Relaxed surfaces of GeAl3Ni4 (Im-3m)

Miller indices refer to the conventional cell with roughly a = 5.7 Å. A slab's termination, or an adsorbate's site, needn't be the most stable one. Unless it was free, the lattice is the bulk crystal's, which may come from another functional.

A (110) slab with Cl added as an adsorbate (Al27ClGe9Ni36), relaxed in r2SCAN with the first 36 atoms held:
73
Lattice="-6.6217 4.6822 0 -1.6554 -9.3645 0 0 0 24.1174" pbc="T T F"
Al -1.627 -5.873 5.622
Al -4.995 -3.491 5.622
Al -3.282 -1.191 5.622
Al -6.65 1.191 5.622
Al -1.684 1.191 5.622
Al -4.938 3.491 5.622
Ni -4.118 -5.824 5.874
Ni -7.47 -3.54 5.874
Ni -2.503 -3.54 5.874
Ni -5.774 -1.142 5.874
Ni -0.807 -1.142 5.874
Ni -4.159 1.142 5.874
Ni -2.483 -7.023 7.776
Ni -5.794 -4.682 7.776
Ge -3.311 -4.682 7.78
Ni -0.828 -4.682 7.776
Al -6.622 -2.341 7.759
Ni -4.139 -2.341 7.776
Al -1.655 -2.341 7.759
Ge -4.966 0 7.78
Ni -2.483 0 7.776
Ge 0 0 7.78
Ni -5.794 2.341 7.776
Al -3.311 2.341 7.759
Ni -4.139 -5.853 9.795
Al -1.655 -5.853 9.795
Ni -7.449 -3.512 9.795
Al -4.966 -3.512 9.795
Ni -2.483 -3.512 9.795
Ni -5.794 -1.171 9.795
Al -3.311 -1.171 9.795
Ni -0.828 -1.171 9.795
Al -6.622 1.171 9.795
Ni -4.139 1.171 9.795
Al -1.655 1.171 9.795
Al -4.966 3.512 9.795
Al -1.657 -9.353 11.82
Ge -4.965 -7.016 11.812
Ni -2.476 -7.008 11.848
Ni -5.812 -4.654 11.813
Al -3.317 -4.678 11.817
Ni -0.84 -4.694 11.848
Ge -6.634 -2.332 11.846
Ni -4.171 -2.334 11.813
Ge -1.662 -2.344 11.812
Al -4.978 -0.002 11.82
Ni -2.484 0.001 11.823
Ni -5.796 2.341 11.823
Ni -4.144 -5.866 13.805
Ni -2.472 -3.502 13.805
Al -3.323 -1.153 13.841
Ni -0.83 -1.191 13.793
Ni -4.12 1.179 13.793
Al -4.987 3.517 13.841
Al -1.68 -5.836 13.931
Ni -7.442 -3.492 13.876
Al -4.934 -3.535 13.858
Ni -5.81 -1.184 13.876
Al -6.596 1.154 13.869
Al -1.631 1.152 13.869
Ni -2.528 -7.104 15.827
Ni -5.806 -4.728 15.758
Ni -4.1 -2.314 15.758
Ni -2.464 -0.025 15.785
Ni -7.388 0.069 15.827
Ni -5.764 2.331 15.785
Al -6.54 -2.399 15.94
Al -1.636 -2.348 15.89
Al -3.298 2.325 15.89
Ge -3.352 -4.653 15.953
Ge -4.898 0.028 15.975
Ge -6.625 4.609 15.975
Cl -7.518 -1.707 17.818

A (110) slab with Cl added as an adsorbate (Al27ClGe9Ni36), relaxed in r2SCAN with the first 36 atoms held:
73
Lattice="-6.6217 4.6822 0 -1.6554 -9.3645 0 0 0 24.1174" pbc="T T F"
Al -1.627 -5.873 5.622
Al -4.995 -3.491 5.622
Al -3.282 -1.191 5.622
Al -6.65 1.191 5.622
Al -1.684 1.191 5.622
Al -4.938 3.491 5.622
Ni -4.118 -5.824 5.874
Ni -7.47 -3.54 5.874
Ni -2.503 -3.54 5.874
Ni -5.774 -1.142 5.874
Ni -0.807 -1.142 5.874
Ni -4.159 1.142 5.874
Ni -2.483 -7.023 7.776
Ni -5.794 -4.682 7.776
Ge -3.311 -4.682 7.78
Ni -0.828 -4.682 7.776
Al -6.622 -2.341 7.759
Ni -4.139 -2.341 7.776
Al -1.655 -2.341 7.759
Ge -4.966 0 7.78
Ni -2.483 0 7.776
Ge 0 0 7.78
Ni -5.794 2.341 7.776
Al -3.311 2.341 7.759
Ni -4.139 -5.853 9.795
Al -1.655 -5.853 9.795
Ni -7.449 -3.512 9.795
Al -4.966 -3.512 9.795
Ni -2.483 -3.512 9.795
Ni -5.794 -1.171 9.795
Al -3.311 -1.171 9.795
Ni -0.828 -1.171 9.795
Al -6.622 1.171 9.795
Ni -4.139 1.171 9.795
Al -1.655 1.171 9.795
Al -4.966 3.512 9.795
Ge -4.966 -7.022 11.807
Ni -2.467 -7.015 11.835
Al -8.268 -4.67 11.825
Ni -5.791 -4.664 11.835
Al -3.311 -4.682 11.81
Ni -0.83 -4.7 11.835
Ni -4.155 -2.35 11.835
Ge -1.656 -2.342 11.807
Al -4.975 -0.013 11.825
Ni -2.483 0 11.819
Ni -5.794 2.341 11.819
Ge -6.622 -2.341 11.855
Ni -4.15 -5.869 13.78
Ni -2.471 -3.495 13.78
Ni -0.836 -1.182 13.793
Al -3.33 -1.149 13.847
Al -1.636 1.149 13.847
Al -6.595 1.159 13.847
Ni -4.13 1.182 13.793
Al -4.993 3.523 13.847
Al -1.688 -5.83 13.901
Ni -7.432 -3.487 13.901
Al -4.934 -3.535 13.901
Ni -5.812 -1.196 13.901
Ni -2.527 -7.067 15.762
Ni -5.82 -4.738 15.762
Ni -4.095 -2.298 15.762
Ni -2.483 0 15.777
Ni -7.423 0.056 15.762
Ni -5.794 2.341 15.777
Al -1.653 -2.338 15.881
Al -3.313 2.338 15.881
Ge -3.311 -4.682 16.01
Ge -4.94 0.037 15.988
Ge -0.026 -0.037 15.988
Al -6.622 -2.341 16.076
Cl -6.622 -2.341 18.241

A (110) slab with Cl added as an adsorbate (Al27ClGe9Ni36), relaxed in r2SCAN with the first 36 atoms held:
73
Lattice="-6.6217 4.6822 0 -1.6554 -9.3645 0 0 0 24.1174" pbc="T T F"
Ge -3.311 -4.682 5.61
Ge -4.966 0 5.61
Ge 0 0 5.61
Al -6.622 -2.341 5.734
Al -1.655 -2.341 5.734
Al -3.311 2.341 5.734
Ni -2.483 -7.023 5.82
Ni -5.794 -4.682 5.82
Ni -0.828 -4.682 5.82
Ni -4.139 -2.341 5.82
Ni -2.483 0 5.82
Ni -5.794 2.341 5.82
Al -1.675 -5.839 7.746
Al -4.947 -3.525 7.746
Al -3.33 -1.157 7.746
Al -6.602 1.157 7.746
Al -1.636 1.157 7.746
Al -4.985 3.525 7.746
Ni -4.141 -5.856 7.803
Ni -7.447 -3.508 7.803
Ni -2.481 -3.508 7.803
Ni -5.796 -1.174 7.803
Ni -0.83 -1.174 7.803
Ni -4.136 1.174 7.803
Ni -2.483 -7.023 9.795
Ni -5.794 -4.682 9.795
Al -3.311 -4.682 9.795
Ni -0.828 -4.682 9.795
Ge -6.622 -2.341 9.795
Ni -4.139 -2.341 9.795
Ge -1.655 -2.341 9.795
Al -4.966 0 9.795
Ni -2.483 0 9.795
Al 0 0 9.795
Ni -5.794 2.341 9.795
Ge -3.311 2.341 9.795
Al -3.302 -8.195 11.823
Ni -4.13 -5.857 11.802
Al -1.648 -5.856 11.846
Ni -7.43 -3.495 11.839
Al -4.957 -3.511 11.833
Ni -2.465 -3.524 11.798
Ni -5.79 -1.183 11.849
Al -3.317 -1.173 11.828
Ni -0.841 -1.194 11.789
Al -6.616 1.151 11.841
Ni -4.138 1.167 11.835
Al -4.965 3.511 11.803
Al -4.953 -7.023 13.836
Ni -5.81 -4.702 13.825
Ge -3.325 -4.68 13.812
Al -1.655 -2.337 13.829
Ni -2.489 0.007 13.831
Ge -0.022 -0.026 13.78
Ni -5.772 2.363 13.818
Ni -2.464 -7.036 13.883
Ni -0.835 -4.7 13.92
Al -6.613 -2.334 13.907
Ni -4.143 -2.323 13.869
Ge -4.983 -0.012 13.88
Ni -4.125 -5.843 15.731
Ni -7.515 -3.643 15.686
Ni -2.499 -3.528 15.701
Ni -0.807 -1.128 15.725
Ni -4.145 1.173 15.73
Ni -5.737 -1.135 15.85
Al -4.968 -3.544 15.938
Al -6.641 1.264 15.93
Al -3.255 -1.181 15.987
Al -1.705 1.179 16.006
Al -4.928 3.481 16.02
Al -1.698 -5.858 16.064
Cl -6.962 -1.262 17.899

A (110) slab with OH added as an adsorbate (Al27Ge9HNi36O), relaxed in r2SCAN with the first 36 atoms held:
74
Lattice="-6.6217 4.6822 0 -1.6554 -9.3645 0 0 0 24.1174" pbc="T T F"
Ge -3.311 -4.682 5.61
Ge -4.966 0 5.61
Ge 0 0 5.61
Al -6.622 -2.341 5.734
Al -1.655 -2.341 5.734
Al -3.311 2.341 5.734
Ni -2.483 -7.023 5.82
Ni -5.794 -4.682 5.82
Ni -0.828 -4.682 5.82
Ni -4.139 -2.341 5.82
Ni -2.483 0 5.82
Ni -5.794 2.341 5.82
Al -1.675 -5.839 7.746
Al -4.947 -3.525 7.746
Al -3.33 -1.157 7.746
Al -6.602 1.157 7.746
Al -1.636 1.157 7.746
Al -4.985 3.525 7.746
Ni -4.141 -5.856 7.803
Ni -7.447 -3.508 7.803
Ni -2.481 -3.508 7.803
Ni -5.796 -1.174 7.803
Ni -0.83 -1.174 7.803
Ni -4.136 1.174 7.803
Ni -2.483 -7.023 9.795
Ni -5.794 -4.682 9.795
Al -3.311 -4.682 9.795
Ni -0.828 -4.682 9.795
Ge -6.622 -2.341 9.795
Ni -4.139 -2.341 9.795
Ge -1.655 -2.341 9.795
Al -4.966 0 9.795
Ni -2.483 0 9.795
Al 0 0 9.795
Ni -5.794 2.341 9.795
Ge -3.311 2.341 9.795
Al -3.301 -8.19 11.844
Ni -4.144 -5.86 11.822
Al -1.662 -5.859 11.845
Ni -7.438 -3.51 11.828
Al -4.958 -3.505 11.813
Ni -2.474 -3.497 11.813
Ni -5.794 -1.173 11.83
Al -3.308 -1.159 11.825
Ni -0.835 -1.182 11.82
Al -6.624 1.159 11.825
Ni -4.139 1.173 11.823
Al -4.974 3.506 11.813
Ni -5.791 -4.683 13.779
Ge -3.304 -4.662 13.801
Ni -4.132 -2.318 13.83
Ge -4.966 0.002 13.839
Ge -0.008 -0.013 13.813
Ni -5.803 2.322 13.83
Al -3.318 2.332 13.848
Ni -0.83 -4.684 13.866
Al -6.619 -2.333 13.858
Al -1.657 -2.342 13.861
Ni -2.481 0.001 13.864
Ni -2.484 -7.022 13.957
Ni -4.17 -5.756 15.645
Ni -7.403 -3.623 15.662
Ni -2.507 -3.558 15.739
Ni -0.81 -1.122 15.74
Ni -4.147 1.138 15.748
Ni -5.789 -1.132 15.75
Al -4.986 -3.47 15.992
Al -3.279 -1.195 16.014
Al -6.656 1.197 16.014
Al -4.94 3.465 15.992
Al -3.34 -8.141 16.132
Al -1.646 -5.892 16.133
O -2.393 -7.092 17.44
H -1.841 -7.518 18.11

A (110) slab with OH added as an adsorbate (Al27Ge9HNi36O), relaxed in r2SCAN with the first 36 atoms held:
74
Lattice="-6.6217 4.6822 0 -1.6554 -9.3645 0 0 0 24.1174" pbc="T T F"
Al -1.627 -5.873 5.622
Al -4.995 -3.491 5.622
Al -3.282 -1.191 5.622
Al -6.65 1.191 5.622
Al -1.684 1.191 5.622
Al -4.938 3.491 5.622
Ni -4.118 -5.824 5.874
Ni -7.47 -3.54 5.874
Ni -2.503 -3.54 5.874
Ni -5.774 -1.142 5.874
Ni -0.807 -1.142 5.874
Ni -4.159 1.142 5.874
Ni -2.483 -7.023 7.776
Ni -5.794 -4.682 7.776
Ge -3.311 -4.682 7.78
Ni -0.828 -4.682 7.776
Al -6.622 -2.341 7.759
Ni -4.139 -2.341 7.776
Al -1.655 -2.341 7.759
Ge -4.966 0 7.78
Ni -2.483 0 7.776
Ge 0 0 7.78
Ni -5.794 2.341 7.776
Al -3.311 2.341 7.759
Ni -4.139 -5.853 9.795
Al -1.655 -5.853 9.795
Ni -7.449 -3.512 9.795
Al -4.966 -3.512 9.795
Ni -2.483 -3.512 9.795
Ni -5.794 -1.171 9.795
Al -3.311 -1.171 9.795
Ni -0.828 -1.171 9.795
Al -6.622 1.171 9.795
Ni -4.139 1.171 9.795
Al -1.655 1.171 9.795
Al -4.966 3.512 9.795
Al -1.656 -9.349 11.824
Ge -4.959 -7.017 11.823
Ni -5.808 -4.658 11.814
Al -3.318 -4.685 11.82
Ni -0.843 -4.711 11.835
Ge -6.633 -2.34 11.847
Ni -4.165 -2.344 11.829
Ge -1.664 -2.345 11.803
Al -4.974 -0.007 11.816
Ni -2.483 0.011 11.839
Ni -5.78 2.351 11.799
Ni -2.478 -7.015 11.855
Ni -4.133 -5.866 13.831
Ni -2.473 -3.502 13.797
Ni -0.842 -1.188 13.777
Al -6.585 1.18 13.798
Ni -4.125 1.168 13.802
Al -4.984 3.516 13.831
Al -3.287 -8.209 13.898
Al -1.688 -5.846 13.935
Ni -7.437 -3.492 13.898
Al -4.936 -3.538 13.87
Ni -5.828 -1.186 13.871
Al -3.338 -1.158 13.852
Ni -7.354 0.153 15.712
Ni -5.82 -4.723 15.754
Ni -4.11 -2.334 15.777
Ni -2.503 -0.029 15.799
Ni -5.771 2.323 15.76
Ni -2.556 -7.075 15.895
Al -1.651 -2.333 15.883
Ge -0.029 -0.097 15.937
Al -3.313 2.325 15.893
Ge -3.322 -4.654 15.99
Al -6.542 -2.363 15.992
Ge -4.938 0.003 16.012
O -7.654 -2.218 17.379
H -1.081 -6.086 17.891

A (110) slab with OH added as an adsorbate (Al27Ge9HNi36O), relaxed in r2SCAN with the first 36 atoms held:
74
Lattice="-6.6217 4.6822 0 -1.6554 -9.3645 0 0 0 24.1174" pbc="T T F"
Al -1.627 -5.873 5.622
Al -4.995 -3.491 5.622
Al -3.282 -1.191 5.622
Al -6.65 1.191 5.622
Al -1.684 1.191 5.622
Al -4.938 3.491 5.622
Ni -4.118 -5.824 5.874
Ni -7.47 -3.54 5.874
Ni -2.503 -3.54 5.874
Ni -5.774 -1.142 5.874
Ni -0.807 -1.142 5.874
Ni -4.159 1.142 5.874
Ni -2.483 -7.023 7.776
Ni -5.794 -4.682 7.776
Ge -3.311 -4.682 7.78
Ni -0.828 -4.682 7.776
Al -6.622 -2.341 7.759
Ni -4.139 -2.341 7.776
Al -1.655 -2.341 7.759
Ge -4.966 0 7.78
Ni -2.483 0 7.776
Ge 0 0 7.78
Ni -5.794 2.341 7.776
Al -3.311 2.341 7.759
Ni -4.139 -5.853 9.795
Al -1.655 -5.853 9.795
Ni -7.449 -3.512 9.795
Al -4.966 -3.512 9.795
Ni -2.483 -3.512 9.795
Ni -5.794 -1.171 9.795
Al -3.311 -1.171 9.795
Ni -0.828 -1.171 9.795
Al -6.622 1.171 9.795
Ni -4.139 1.171 9.795
Al -1.655 1.171 9.795
Al -4.966 3.512 9.795
Al -1.654 -9.354 11.818
Ge -4.961 -7.016 11.814
Ni -2.469 -7.011 11.849
Ni -5.808 -4.654 11.816
Al -3.313 -4.681 11.818
Ni -0.835 -4.699 11.847
Ge -6.63 -2.334 11.842
Ni -4.168 -2.336 11.817
Ge -1.66 -2.346 11.812
Al -4.975 -0.004 11.819
Ni -2.482 0.003 11.826
Ni -5.794 2.34 11.821
Ni -4.136 -5.869 13.811
Ni -2.466 -3.503 13.807
Al -3.319 -1.156 13.841
Ni -0.822 -1.188 13.791
Ni -4.118 1.173 13.792
Al -4.98 3.515 13.838
Al -1.676 -5.837 13.934
Ni -7.434 -3.489 13.874
Al -4.922 -3.541 13.859
Ni -5.812 -1.191 13.878
Al -1.627 1.15 13.869
Al -6.589 1.157 13.86
Ni -2.556 -7.12 15.842
Ni -5.794 -4.742 15.762
Ni -4.081 -2.32 15.763
Ni -2.454 -0.034 15.788
Ni -7.371 0.113 15.822
Ni -5.749 2.325 15.784
Al -6.494 -2.431 15.926
Al -1.622 -2.346 15.888
Al -3.292 2.313 15.888
Ge -3.33 -4.664 15.962
Ge -4.891 0.019 15.977
Ge -6.615 4.603 15.969
O -7.527 -1.743 17.193
H -7.453 -1.858 18.143
